Relaxed structures: P63/mmc AuSn(10-11) on P63/mmc BN(0001)

3 cells of AuSn(10-11) on 15 of BN(0001), with [1-10-1] along [7-5-20]; the film is strained by −3.4% and −3.8% in the plane and +5.4% along its normal. The learned potential PET-MAD placed the film on the substrate, for up to three pairs of terminations. DFT then relaxed up to 6 Å on each side of the interface, with the rest of the substrate held and the rest of the film rigid, and the same atoms of each slab alone.

The interface (24 Au, 90 B, 90 N and 24 Sn atoms), relaxed in r2SCAN+rVV10:
228
Lattice="-2.5023 8.6682 0 -8.758 -2.1671 0 0 0 44.8" pbc="T T F"
N -7.49 -1.444 6.947
B -8.741 -0.722 6.947
B -6.239 -0.722 6.947
B -3.737 -0.722 6.947
N -8.741 0.723 6.947
N -6.239 0.723 6.947
N -3.737 0.723 6.947
N -1.235 0.723 6.947
B -7.49 1.445 6.947
B -4.988 1.445 6.947
B -2.486 1.445 6.947
N -9.993 2.89 6.947
N -7.49 2.89 6.947
N -4.988 2.89 6.947
N -2.486 2.89 6.947
B -8.741 3.612 6.947
B -6.239 3.612 6.947
B -3.737 3.612 6.947
B -1.234 3.612 6.947
N -8.741 5.057 6.947
N -6.239 5.057 6.947
N -3.737 5.057 6.947
B -9.992 5.779 6.947
B -7.49 5.779 6.947
B -4.988 5.779 6.947
B -2.486 5.779 6.947
N -7.49 7.224 6.947
N -4.988 7.224 6.947
N -2.486 7.224 6.947
B -3.737 7.946 6.947
B -7.516 -1.454 10.27
N -8.768 -0.732 10.27
N -6.265 -0.732 10.27
N -3.763 -0.732 10.27
B -8.768 0.713 10.27
B -6.265 0.713 10.27
B -3.763 0.713 10.27
B -1.261 0.713 10.27
N -7.517 1.436 10.27
N -5.014 1.436 10.27
N -2.512 1.436 10.27
B -10.019 2.88 10.27
B -7.516 2.88 10.27
B -5.014 2.88 10.27
B -2.512 2.88 10.27
N -8.768 3.603 10.27
N -6.265 3.603 10.27
N -3.763 3.603 10.27
N -1.261 3.603 10.27
B -8.768 5.047 10.27
B -6.265 5.047 10.27
B -3.763 5.047 10.27
N -10.019 5.77 10.27
N -7.517 5.77 10.27
N -5.014 5.77 10.27
N -2.512 5.77 10.27
B -7.516 7.214 10.27
B -5.014 7.214 10.27
B -2.512 7.214 10.27
N -3.763 7.937 10.27
N -7.507 -1.445 13.639
B -8.758 -0.722 13.639
B -6.256 -0.722 13.639
B -3.753 -0.722 13.639
N -8.758 0.722 13.639
N -6.256 0.722 13.639
N -3.753 0.722 13.639
N -1.251 0.722 13.639
B -7.507 1.445 13.639
B -5.005 1.445 13.639
B -2.502 1.445 13.639
N -10.009 2.889 13.639
N -7.507 2.889 13.639
N -5.005 2.889 13.639
N -2.502 2.889 13.639
B -8.758 3.612 13.639
B -6.256 3.612 13.639
B -3.753 3.612 13.639
B -1.251 3.612 13.639
N -8.758 5.056 13.639
N -6.256 5.056 13.639
N -3.753 5.056 13.639
B -10.009 5.779 13.639
B -7.507 5.779 13.639
B -5.005 5.779 13.639
B -2.502 5.779 13.639
N -7.507 7.223 13.639
N -5.005 7.223 13.639
N -2.502 7.223 13.639
B -3.753 7.946 13.639
B -7.507 -1.445 16.875
N -8.758 -0.722 16.875
N -6.256 -0.722 16.875
N -3.753 -0.722 16.875
B -8.758 0.722 16.875
B -6.256 0.722 16.875
B -3.753 0.722 16.875
B -1.251 0.722 16.875
N -7.507 1.445 16.875
N -5.005 1.445 16.875
N -2.502 1.445 16.875
B -10.009 2.889 16.875
B -7.507 2.889 16.875
B -5.005 2.889 16.875
B -2.502 2.889 16.875
N -8.758 3.612 16.875
N -6.256 3.612 16.875
N -3.753 3.612 16.875
N -1.251 3.612 16.875
B -8.758 5.056 16.875
B -6.256 5.056 16.875
B -3.753 5.056 16.875
N -10.009 5.779 16.875
N -7.507 5.779 16.875
N -5.005 5.779 16.875
N -2.502 5.779 16.875
B -7.507 7.223 16.875
B -5.005 7.223 16.875
B -2.502 7.223 16.875
N -3.753 7.946 16.875
N -7.495 -1.457 20.2
B -8.746 -0.735 20.201
B -6.244 -0.735 20.2
B -3.741 -0.734 20.2
N -8.747 0.71 20.2
N -6.245 0.71 20.2
N -3.742 0.711 20.2
N -1.24 0.711 20.2
B -7.496 1.432 20.2
B -4.994 1.433 20.2
B -2.491 1.432 20.2
N -9.998 2.878 20.2
N -7.495 2.877 20.2
N -4.993 2.877 20.2
N -2.491 2.877 20.2
B -8.746 3.599 20.199
B -6.244 3.6 20.2
B -3.742 3.6 20.2
B -1.24 3.6 20.2
N -8.747 5.044 20.199
N -6.245 5.045 20.199
N -3.742 5.044 20.2
B -9.998 5.766 20.2
B -7.496 5.767 20.199
B -4.993 5.767 20.2
B -2.491 5.766 20.2
N -7.495 7.212 20.199
N -4.993 7.212 20.2
N -2.491 7.211 20.2
B -3.742 7.934 20.2
B -7.505 -1.463 23.499
N -8.758 -0.743 23.504
N -6.251 -0.742 23.48
N -3.749 -0.741 23.517
B -8.754 0.702 23.515
B -6.255 0.701 23.502
B -3.748 0.702 23.514
B -1.25 0.703 23.517
N -7.504 1.425 23.518
N -5.003 1.427 23.501
N -2.5 1.426 23.51
B -10.001 2.868 23.514
B -7.504 2.87 23.522
B -5.001 2.876 23.505
B -2.498 2.871 23.505
N -8.753 3.594 23.518
N -6.254 3.593 23.509
N -3.749 3.592 23.489
N -1.246 3.592 23.509
B -8.755 5.038 23.502
B -6.254 5.038 23.509
B -3.752 5.036 23.503
N -10.008 5.759 23.485
N -7.504 5.76 23.496
N -5.002 5.758 23.508
N -2.498 5.76 23.501
B -7.502 7.204 23.5
B -5.002 7.203 23.522
B -2.501 7.207 23.505
N -3.751 7.926 23.52
Au -7.193 -1.686 26.418
Au -5.107 1.91 26.404
Au -3.008 5.547 26.405
Sn -2.967 0.691 27.299
Sn -9.641 2.135 27.298
Sn -7.555 5.746 27.286
Au -0.479 1.663 27.836
Au -7.147 3.108 27.823
Au -5.066 6.713 27.825
Sn -4.537 4.005 28.034
Sn -6.637 0.401 28.066
Sn -2.467 7.626 28.069
Au -4.552 -0.805 29.351
Au -2.47 2.81 29.357
Au -9.139 4.252 29.351
Sn -9.133 -0.567 30.746
Sn -7.045 3.042 30.739
Sn -4.959 6.656 30.739
Au -6.474 0.304 31.035
Au -4.392 3.92 31.028
Au -2.301 7.531 31.035
Sn -3.839 1.192 31.276
Sn -1.753 4.805 31.276
Sn -8.424 6.247 31.274
Au -1.753 -0.013 32.633
Au -8.426 1.432 32.633
Au -6.34 5.044 32.633
Sn -6.334 0.227 34.001
Sn -4.248 3.839 34.001
Sn -2.163 7.451 34.001
Au -3.696 1.112 34.314
Au -1.61 4.724 34.314
Au -8.283 6.169 34.314
Sn -1.095 2.018 34.543
Sn -7.767 3.463 34.543
Sn -5.682 7.075 34.543
Au -7.79 -1.342 35.897
Au -5.705 2.27 35.897
Au -3.619 5.881 35.897
Sn -3.654 1.096 37.333
Sn -1.569 4.708 37.333
Sn -8.242 6.152 37.333
Au -1.139 2.052 37.415
Au -7.811 3.496 37.415
Au -5.726 7.108 37.415
Sn -7.168 0.713 37.822
Sn -5.083 4.325 37.822
Sn -2.998 7.937 37.822

The strained slab of P63/mmc AuSn(10-11) alone (24 Au and 24 Sn atoms), relaxed in r2SCAN+rVV10:
48
Lattice="-2.5023 8.6682 0 -8.758 -2.1671 0 0 0 25.6" pbc="T T F"
Au -7.206 -1.681 7.114
Au -5.121 1.93 7.114
Au -3.035 5.542 7.114
Sn -2.98 0.694 7.955
Sn -9.652 2.139 7.955
Sn -7.567 5.75 7.955
Au -0.495 1.668 8.556
Au -7.168 3.113 8.556
Au -5.083 6.724 8.556
Sn -6.659 0.41 8.753
Sn -4.573 4.022 8.753
Sn -2.488 7.634 8.753
Au -4.586 -0.789 10.039
Au -2.501 2.822 10.039
Au -9.173 4.267 10.039
Sn -9.158 -0.56 11.448
Sn -7.072 3.052 11.448
Sn -4.987 6.664 11.448
Au -6.494 0.311 11.75
Au -4.409 3.923 11.75
Au -2.323 7.535 11.75
Sn -3.859 1.198 11.962
Sn -1.773 4.81 11.962
Sn -8.446 6.255 11.962
Au -1.785 -0.004 13.335
Au -8.458 1.441 13.335
Au -6.373 5.053 13.335
Sn -6.366 0.236 14.704
Sn -4.281 3.848 14.704
Sn -2.195 7.46 14.704
Au -3.728 1.122 15.016
Au -1.643 4.733 15.016
Au -8.316 6.178 15.016
Sn -1.127 2.028 15.245
Sn -7.8 3.472 15.245
Sn -5.715 7.084 15.245
Au -7.822 -1.333 16.6
Au -5.737 2.279 16.6
Au -3.652 5.89 16.6
Sn -3.686 1.105 18.035
Sn -1.601 4.717 18.035
Sn -8.274 6.161 18.035
Au -1.171 2.061 18.117
Au -7.844 3.506 18.117
Au -5.759 7.117 18.117
Sn -7.201 0.723 18.524
Sn -5.115 4.334 18.524
Sn -3.03 7.946 18.524

The interface (24 Au, 90 B, 90 N and 24 Sn atoms), relaxed in r2SCAN+rVV10:
228
Lattice="-2.5023 8.6682 0 -8.758 -2.1671 0 0 0 44.8" pbc="T T F"
N -7.49 -1.444 6.732
B -8.741 -0.722 6.732
B -6.239 -0.722 6.732
B -3.737 -0.722 6.732
N -8.741 0.723 6.732
N -6.239 0.723 6.732
N -3.737 0.723 6.732
N -1.235 0.723 6.732
B -7.49 1.445 6.732
B -4.988 1.445 6.732
B -2.486 1.445 6.732
N -9.993 2.89 6.732
N -7.49 2.89 6.732
N -4.988 2.89 6.732
N -2.486 2.89 6.732
B -8.741 3.612 6.732
B -6.239 3.612 6.732
B -3.737 3.612 6.732
B -1.234 3.612 6.732
N -8.741 5.057 6.732
N -6.239 5.057 6.732
N -3.737 5.057 6.732
B -9.992 5.779 6.732
B -7.49 5.779 6.732
B -4.988 5.779 6.732
B -2.486 5.779 6.732
N -7.49 7.224 6.732
N -4.988 7.224 6.732
N -2.486 7.224 6.732
B -3.737 7.946 6.732
B -7.516 -1.454 10.055
N -8.768 -0.732 10.055
N -6.265 -0.732 10.055
N -3.763 -0.732 10.055
B -8.768 0.713 10.055
B -6.265 0.713 10.055
B -3.763 0.713 10.055
B -1.261 0.713 10.055
N -7.517 1.436 10.055
N -5.014 1.436 10.055
N -2.512 1.436 10.055
B -10.019 2.88 10.055
B -7.516 2.88 10.055
B -5.014 2.88 10.055
B -2.512 2.88 10.055
N -8.768 3.603 10.055
N -6.265 3.603 10.055
N -3.763 3.603 10.055
N -1.261 3.603 10.055
B -8.768 5.047 10.055
B -6.265 5.047 10.055
B -3.763 5.047 10.055
N -10.019 5.77 10.055
N -7.517 5.77 10.055
N -5.014 5.77 10.055
N -2.512 5.77 10.055
B -7.516 7.214 10.055
B -5.014 7.214 10.055
B -2.512 7.214 10.055
N -3.763 7.937 10.055
N -7.507 -1.445 13.424
B -8.758 -0.722 13.424
B -6.256 -0.722 13.424
B -3.753 -0.722 13.424
N -8.758 0.722 13.424
N -6.256 0.722 13.424
N -3.753 0.722 13.424
N -1.251 0.722 13.424
B -7.507 1.445 13.424
B -5.005 1.445 13.424
B -2.502 1.445 13.424
N -10.009 2.889 13.424
N -7.507 2.889 13.424
N -5.005 2.889 13.424
N -2.502 2.889 13.424
B -8.758 3.612 13.424
B -6.256 3.612 13.424
B -3.753 3.612 13.424
B -1.251 3.612 13.424
N -8.758 5.056 13.424
N -6.256 5.056 13.424
N -3.753 5.056 13.424
B -10.009 5.779 13.424
B -7.507 5.779 13.424
B -5.005 5.779 13.424
B -2.502 5.779 13.424
N -7.507 7.223 13.424
N -5.005 7.223 13.424
N -2.502 7.223 13.424
B -3.753 7.946 13.424
B -7.507 -1.445 16.659
N -8.758 -0.722 16.659
N -6.256 -0.722 16.659
N -3.753 -0.722 16.659
B -8.758 0.722 16.659
B -6.256 0.722 16.659
B -3.753 0.722 16.659
B -1.251 0.722 16.659
N -7.507 1.445 16.659
N -5.005 1.445 16.659
N -2.502 1.445 16.659
B -10.009 2.889 16.659
B -7.507 2.889 16.659
B -5.005 2.889 16.659
B -2.502 2.889 16.659
N -8.758 3.612 16.659
N -6.256 3.612 16.659
N -3.753 3.612 16.659
N -1.251 3.612 16.659
B -8.758 5.056 16.659
B -6.256 5.056 16.659
B -3.753 5.056 16.659
N -10.009 5.779 16.659
N -7.507 5.779 16.659
N -5.005 5.779 16.659
N -2.502 5.779 16.659
B -7.507 7.223 16.659
B -5.005 7.223 16.659
B -2.502 7.223 16.659
N -3.753 7.946 16.659
N -7.502 -1.445 19.979
B -8.753 -0.723 19.978
B -6.251 -0.723 19.979
B -3.749 -0.723 19.978
N -8.754 0.722 19.978
N -6.251 0.721 19.979
N -3.748 0.722 19.978
N -1.246 0.722 19.977
B -7.502 1.444 19.979
B -5 1.444 19.979
B -2.497 1.445 19.978
N -10.004 2.889 19.978
N -7.502 2.888 19.978
N -5 2.889 19.979
N -2.498 2.889 19.978
B -8.753 3.611 19.978
B -6.251 3.611 19.979
B -3.749 3.612 19.979
B -1.246 3.611 19.978
N -8.753 5.056 19.978
N -6.251 5.056 19.978
N -3.749 5.056 19.979
B -10.004 5.778 19.979
B -7.502 5.778 19.978
B -5 5.779 19.978
B -2.497 5.778 19.978
N -7.502 7.223 19.978
N -5 7.224 19.977
N -2.498 7.223 19.979
B -3.748 7.946 19.978
B -7.505 -1.447 23.301
N -8.756 -0.726 23.284
N -6.253 -0.724 23.299
N -3.751 -0.723 23.262
B -8.755 0.719 23.287
B -6.256 0.72 23.299
B -3.752 0.721 23.274
B -1.248 0.719 23.273
N -7.506 1.443 23.28
N -5.003 1.442 23.304
N -2.5 1.442 23.262
B -10.008 2.887 23.282
B -7.504 2.887 23.27
B -5.003 2.888 23.299
B -2.5 2.888 23.285
N -8.756 3.61 23.255
N -6.254 3.609 23.28
N -3.751 3.609 23.299
N -1.248 3.61 23.288
B -8.755 5.055 23.283
B -6.253 5.053 23.288
B -3.752 5.054 23.301
N -10.007 5.776 23.306
N -7.504 5.777 23.288
N -5.003 5.777 23.284
N -2.5 5.777 23.307
B -7.505 7.222 23.286
B -5.002 7.221 23.273
B -2.501 7.222 23.302
N -3.752 7.943 23.276
Sn -1.663 1.927 26.65
Sn -8.375 3.395 26.691
Sn -6.252 6.986 26.652
Au -7.737 0.623 27.092
Sn -5.256 1.591 27.149
Au -5.658 4.225 27.091
Sn -3.168 5.191 27.129
Sn -9.833 6.65 27.129
Au -3.559 7.834 27.105
Au -3.192 0.407 28.505
Au -9.875 1.827 28.522
Au -7.766 5.48 28.523
Sn -7.811 0.659 29.929
Sn -5.723 4.274 29.929
Sn -3.649 7.89 29.929
Au -5.19 1.556 30.102
Au -3.105 5.175 30.091
Au -9.784 6.61 30.091
Sn -2.541 2.431 30.412
Sn -9.206 3.876 30.399
Sn -7.124 7.494 30.411
Au -0.444 1.223 31.795
Au -7.117 2.667 31.795
Au -5.032 6.279 31.795
Sn -5.02 1.461 33.131
Sn -2.935 5.073 33.131
Sn -9.608 6.517 33.131
Au -2.396 2.354 33.422
Au -9.069 3.799 33.422
Au -6.984 7.411 33.422
Sn -1.844 -0.374 33.722
Sn -8.516 1.071 33.722
Sn -6.431 4.683 33.722
Au -6.441 -0.126 35.102
Au -4.356 3.486 35.102
Au -2.271 7.097 35.102
Sn -2.226 2.261 36.321
Sn -8.899 3.706 36.321
Sn -6.814 7.317 36.321
Au -8.395 1.009 36.713
Au -6.31 4.621 36.713
Au -4.224 8.233 36.713
Sn -7.986 -1.635 37.164
Sn -5.901 1.976 37.164
Sn -3.815 5.588 37.164
Au -3.789 0.752 38.059
Au -1.704 4.364 38.059
Au -8.377 5.808 38.059

The strained slab of P63/mmc AuSn(10-11) alone (24 Au and 24 Sn atoms), relaxed in r2SCAN+rVV10:
48
Lattice="-2.5023 8.6682 0 -8.758 -2.1671 0 0 0 25.6" pbc="T T F"
Sn -1.691 1.939 7.068
Sn -8.363 3.384 7.068
Sn -6.278 6.996 7.068
Au -7.763 0.63 7.582
Sn -5.285 1.607 7.627
Au -5.678 4.242 7.582
Sn -3.2 5.219 7.627
Sn -9.873 6.664 7.627
Au -3.592 7.853 7.582
Au -3.221 0.415 8.956
Au -9.894 1.86 8.956
Au -7.809 5.471 8.956
Sn -7.844 0.674 10.405
Sn -5.759 4.286 10.405
Sn -3.674 7.898 10.405
Au -5.209 1.561 10.574
Au -3.124 5.173 10.574
Au -9.797 6.618 10.574
Sn -2.553 2.436 10.859
Sn -9.226 3.881 10.859
Sn -7.141 7.493 10.859
Au -0.469 1.23 12.261
Au -7.141 2.675 12.261
Au -5.056 6.286 12.261
Sn -5.045 1.468 13.597
Sn -2.96 5.08 13.597
Sn -9.632 6.524 13.597
Au -2.421 2.362 13.888
Au -9.094 3.806 13.888
Au -7.009 7.418 13.888
Sn -1.868 -0.366 14.188
Sn -8.541 1.078 14.188
Sn -6.456 4.69 14.188
Au -6.466 -0.119 15.568
Au -4.381 3.493 15.568
Au -2.295 7.105 15.568
Sn -2.251 2.268 16.786
Sn -8.924 3.713 16.786
Sn -6.838 7.325 16.786
Au -1.747 -0.428 17.179
Au -8.419 1.016 17.179
Au -6.334 4.628 17.179
Sn -8.01 -1.628 17.63
Sn -5.925 1.983 17.63
Sn -3.84 5.595 17.63
Au -3.814 0.759 18.525
Au -1.729 4.371 18.525
Au -8.401 5.816 18.525
